Relaxed structures: I4/mmm TiAl3(001) on Fm-3m K2Se(111)

5 cells of TiAl3(001) on 3 of K2Se(111), with [110] along [10-1]; the film is strained by +4.0% and +0.1% in the plane and −0.8% along its normal. The learned potential PET-MAD placed the film on the substrate, for up to three pairs of terminations. DFT then relaxed up to 6 Å on each side of the interface, with the rest of the substrate held and the rest of the film rigid, and the same atoms of each slab alone.

The interface (45 Al, 30 K, 15 Se and 15 Ti atoms), relaxed in r2SCAN+rVV10:
105
Lattice="5.3996 0 0 -2.6998 14.0285 0 0 0 44.8" pbc="T T F"
K 2.698 1.564 6.771
K -0.002 6.24 6.771
K 2.698 10.916 6.771
Se 0 3.121 7.847
Se 2.7 7.797 7.847
Se 0 12.473 7.847
K 0.005 0.008 8.979
K 2.705 4.685 8.979
K 0.005 9.361 8.979
K 0 3.117 11.166
K 2.7 7.794 11.166
K 0 12.47 11.166
Se 0 0 12.269
Se 2.7 4.676 12.269
Se 0 9.352 12.269
K 2.7 1.559 13.371
K 0 6.235 13.371
K 2.7 10.911 13.371
K 0 0 15.575
K 2.7 4.676 15.575
K 0 9.352 15.575
Se 2.7 1.559 16.677
Se 0 6.235 16.677
Se 2.7 10.911 16.677
K 0 3.117 17.78
K 2.7 7.794 17.78
K 0 12.47 17.78
K 2.7 1.559 19.984
K 0 6.235 19.984
K 2.7 10.911 19.984
Se 0 3.117 21.086
Se 2.7 7.794 21.086
Se 0 12.47 21.086
K 2.682 14.021 21.7
K 2.713 4.671 21.964
K 0.015 9.359 21.961
K 2.584 1.502 24.415
K -0.106 12.497 24.415
K -0.013 3.081 24.495
K 2.836 7.764 24.544
K 2.698 10.927 24.536
K 0.139 6.242 24.631
Se 2.517 14.019 24.742
Se 2.792 4.55 25.269
Se 0.106 9.445 25.269
Ti 1.864 14.003 27.398
Ti 1.759 2.893 27.61
Ti 4.18 5.551 27.62
Ti 1.484 8.427 27.619
Ti -0.934 11.082 27.613
Al -0.835 14.002 27.63
Al 4.468 2.751 27.741
Al 1.466 5.683 27.679
Al -1.232 8.29 27.669
Al 1.776 11.227 27.743
Al 0.389 1.364 29.696
Al 3.07 1.393 29.701
Al 0.303 4.191 29.733
Al 3.003 4.194 29.735
Al 0.304 9.781 29.734
Al 3.005 9.782 29.735
Al -2.308 12.611 29.696
Al 0.371 12.581 29.705
Al 0.224 7.006 29.755
Al 2.925 6.971 29.753
Al 1.674 2.776 31.821
Ti 4.373 2.769 31.836
Al -1.056 5.577 31.827
Ti 1.644 5.58 31.846
Ti -1.055 8.395 31.846
Al 1.645 8.396 31.827
Al -1.024 11.198 31.82
Ti 1.674 11.205 31.837
Ti -1.003 14.001 31.814
Al 1.695 14.001 31.804
Al 0.316 1.377 33.941
Al 3.018 1.376 33.94
Al 0.318 4.182 33.94
Al 3.015 4.182 33.941
Al 0.315 6.988 33.941
Al 3.018 6.988 33.94
Al 0.318 9.793 33.94
Al 3.015 9.793 33.941
Al -2.382 12.599 33.94
Al 0.316 12.599 33.941
Al 4.364 2.779 36.004
Al 1.664 5.585 36.004
Al -1.036 8.39 36.004
Al 1.664 11.196 36.004
Al -1.036 14.002 36.004
Ti 1.666 2.776 36.073
Ti -1.034 5.582 36.073
Ti 1.666 8.388 36.073
Ti -1.034 11.194 36.073
Ti 1.666 13.999 36.073
Al 0.316 1.376 38.075
Al 3.016 1.38 38.077
Al 0.316 4.185 38.077
Al 3.016 4.182 38.075
Al 0.316 6.987 38.075
Al 3.016 6.991 38.077
Al 0.316 9.797 38.077
Al 3.016 9.793 38.075
Al -2.384 12.602 38.077
Al 0.316 12.599 38.075

The strained slab of I4/mmm TiAl3(001) alone (45 Al and 15 Ti atoms), relaxed in r2SCAN+rVV10:
60
Lattice="5.3996 0 0 -2.6998 14.0285 0 0 0 24" pbc="T T F"
Al 4.362 2.775 6.74
Al 1.663 5.58 6.74
Al -1.037 8.386 6.74
Al 1.663 11.192 6.74
Al -1.037 13.998 6.74
Ti 1.662 2.774 6.819
Ti -1.037 5.58 6.819
Ti 1.662 8.385 6.819
Ti -1.037 11.191 6.819
Ti 1.662 13.997 6.819
Al 0.313 1.371 8.88
Al 3.013 1.371 8.878
Al 0.313 4.177 8.878
Al 3.013 4.177 8.88
Al 0.313 6.982 8.88
Al 3.013 6.982 8.878
Al 0.313 9.788 8.878
Al 3.013 9.788 8.88
Al -2.387 12.594 8.878
Al 0.313 12.594 8.88
Al 1.663 2.774 10.971
Ti 4.363 2.774 11.031
Al -1.037 5.58 10.971
Ti 1.663 5.58 11.031
Ti -1.037 8.385 11.031
Al 1.663 8.385 10.971
Al -1.037 11.191 10.971
Ti 1.663 11.191 11.031
Ti -1.037 13.997 11.031
Al 1.663 13.997 10.971
Al 0.312 1.372 13.123
Al 3.014 1.372 13.122
Al 0.315 4.178 13.122
Al 3.012 4.178 13.123
Al 0.312 6.983 13.123
Al 3.014 6.983 13.122
Al 0.315 9.789 13.122
Al 3.012 9.789 13.123
Al -2.385 12.595 13.122
Al 0.312 12.595 13.123
Al 4.361 2.775 15.187
Al 1.661 5.58 15.187
Al -1.039 8.386 15.187
Al 1.661 11.192 15.187
Al -1.039 13.997 15.187
Ti 1.663 2.772 15.256
Ti -1.037 5.578 15.256
Ti 1.663 8.384 15.256
Ti -1.037 11.189 15.256
Ti 1.663 13.995 15.256
Al 0.313 1.372 17.258
Al 3.012 1.375 17.26
Al 0.313 4.181 17.26
Al 3.013 4.178 17.258
Al 0.313 6.983 17.258
Al 3.012 6.987 17.26
Al 0.313 9.792 17.26
Al 3.012 9.789 17.258
Al -2.387 12.598 17.26
Al 0.313 12.595 17.258

The interface (45 Al, 30 K, 15 Se and 15 Ti atoms), relaxed in r2SCAN+rVV10:
105
Lattice="5.3996 0 0 -2.6998 14.0285 0 0 0 48" pbc="T T F"
K 2.698 1.564 7.158
K -0.002 6.24 7.158
K 2.698 10.916 7.158
Se 0 3.121 8.234
Se 2.7 7.797 8.234
Se 0 12.473 8.234
K 0.005 0.008 9.365
K 2.705 4.685 9.365
K 0.005 9.361 9.365
K 0 3.117 11.553
K 2.7 7.794 11.553
K 0 12.47 11.553
Se 0 0 12.655
Se 2.7 4.676 12.655
Se 0 9.352 12.655
K 2.7 1.559 13.757
K 0 6.235 13.757
K 2.7 10.911 13.757
K 0 0 15.961
K 2.7 4.676 15.961
K 0 9.352 15.961
Se 2.7 1.559 17.064
Se 0 6.235 17.064
Se 2.7 10.911 17.064
K 0 3.117 18.166
K 2.7 7.794 18.166
K 0 12.47 18.166
K 2.7 1.559 20.37
K 0 6.235 20.37
K 2.7 10.911 20.37
Se 0 3.117 21.472
Se 2.7 7.794 21.472
Se 0 12.47 21.472
K 2.704 4.676 22.57
K 0.003 9.355 22.59
K 2.695 14.024 22.583
K -0.004 3.102 24.78
K 2.716 7.788 24.805
K -0.013 12.466 24.821
Se 5.371 0.002 25.904
Se 2.707 4.662 25.889
Se 0.02 9.341 25.93
K 2.686 1.568 26.938
K 0.019 6.189 26.94
K 2.712 10.902 26.964
Al -0.128 9.547 30.245
Al -0.132 1.135 30.276
Al -0.141 3.946 30.304
Al 2.562 3.94 30.267
Al 2.557 6.753 30.295
Al 2.57 9.541 30.336
Al -0.118 12.37 30.294
Al 2.578 12.362 30.32
Al 2.571 1.119 30.366
Al -0.145 6.743 30.359
Ti 1.214 2.543 32.28
Ti 3.901 5.333 32.286
Ti 1.21 8.158 32.286
Ti -1.469 10.949 32.279
Ti 1.231 13.758 32.295
Al 3.917 2.537 32.386
Al 1.207 5.344 32.389
Al -1.489 8.147 32.393
Al 1.225 10.957 32.382
Al -1.473 13.757 32.396
Al -0.132 1.135 34.424
Al 2.57 1.137 34.427
Al -0.136 3.94 34.424
Al 2.565 3.939 34.423
Al -0.137 6.745 34.427
Al 2.563 6.745 34.424
Al -0.132 9.552 34.421
Al 2.567 9.553 34.426
Al -0.128 12.355 34.426
Al 2.57 12.354 34.425
Ti 3.918 2.537 36.52
Ti 1.218 5.342 36.52
Ti -1.482 8.148 36.52
Ti 1.218 10.954 36.52
Ti -1.482 13.759 36.52
Al 1.215 2.538 36.583
Al 3.915 5.344 36.583
Al 1.215 8.149 36.583
Al -1.485 10.955 36.583
Al 1.215 13.761 36.583
Al -0.135 1.133 38.711
Al 2.563 1.134 38.711
Al -0.137 3.94 38.711
Al 2.565 3.939 38.711
Al -0.135 6.745 38.711
Al 2.563 6.746 38.711
Al -0.137 9.551 38.711
Al 2.565 9.55 38.711
Al -0.135 12.356 38.711
Al 2.563 12.357 38.711
Ti 1.212 2.533 40.737
Ti 3.911 5.339 40.737
Ti 1.211 8.145 40.737
Ti -1.488 10.95 40.737
Ti 1.212 13.756 40.737
Al 3.911 2.534 40.846
Al 1.211 5.339 40.846
Al -1.489 8.145 40.846
Al 1.211 10.951 40.846
Al -1.489 13.756 40.846

The strained slab of I4/mmm TiAl3(001) alone (45 Al and 15 Ti atoms), relaxed in r2SCAN+rVV10:
60
Lattice="5.3996 0 0 -2.6998 14.0285 0 0 0 24" pbc="T T F"
Al -0.133 1.133 6.739
Al 2.567 1.134 6.739
Al -0.133 3.939 6.739
Al 2.567 3.938 6.74
Al -0.133 6.744 6.739
Al 2.567 6.745 6.74
Al -0.133 9.55 6.74
Al 2.567 9.55 6.739
Al -0.133 12.355 6.739
Al 2.567 12.356 6.739
Ti 1.216 2.536 8.711
Ti 3.917 5.341 8.711
Ti 1.217 8.147 8.711
Ti -1.483 10.953 8.71
Ti 1.216 13.758 8.71
Al 3.916 2.536 8.822
Al 1.217 5.341 8.822
Al -1.483 8.147 8.822
Al 1.216 10.953 8.822
Al -1.483 13.759 8.821
Al -0.134 1.133 10.853
Al 2.566 1.133 10.852
Al -0.133 3.939 10.852
Al 2.566 3.939 10.853
Al -0.133 6.745 10.853
Al 2.566 6.745 10.852
Al -0.133 9.55 10.852
Al 2.566 9.55 10.853
Al -0.134 12.356 10.853
Al 2.566 12.356 10.852
Ti 3.917 2.536 12.942
Ti 1.217 5.341 12.942
Ti -1.482 8.147 12.942
Ti 1.217 10.953 12.942
Ti -1.482 13.758 12.942
Al 1.214 2.537 13.005
Al 3.914 5.343 13.005
Al 1.214 8.149 13.005
Al -1.486 10.954 13.005
Al 1.214 13.76 13.005
Al -0.135 1.133 15.133
Al 2.562 1.133 15.133
Al -0.138 3.939 15.133
Al 2.565 3.938 15.133
Al -0.135 6.744 15.133
Al 2.562 6.745 15.133
Al 2.565 9.55 15.133
Al -0.138 9.551 15.133
Al -0.135 12.355 15.133
Al 2.562 12.356 15.133
Ti 1.211 2.532 17.159
Ti 3.911 5.338 17.159
Ti 1.211 8.144 17.159
Ti -1.489 10.95 17.159
Ti 1.211 13.755 17.159
Al 3.91 2.533 17.268
Al 1.21 5.338 17.268
Al -1.489 8.144 17.268
Al 1.21 10.95 17.268
Al -1.489 13.755 17.268
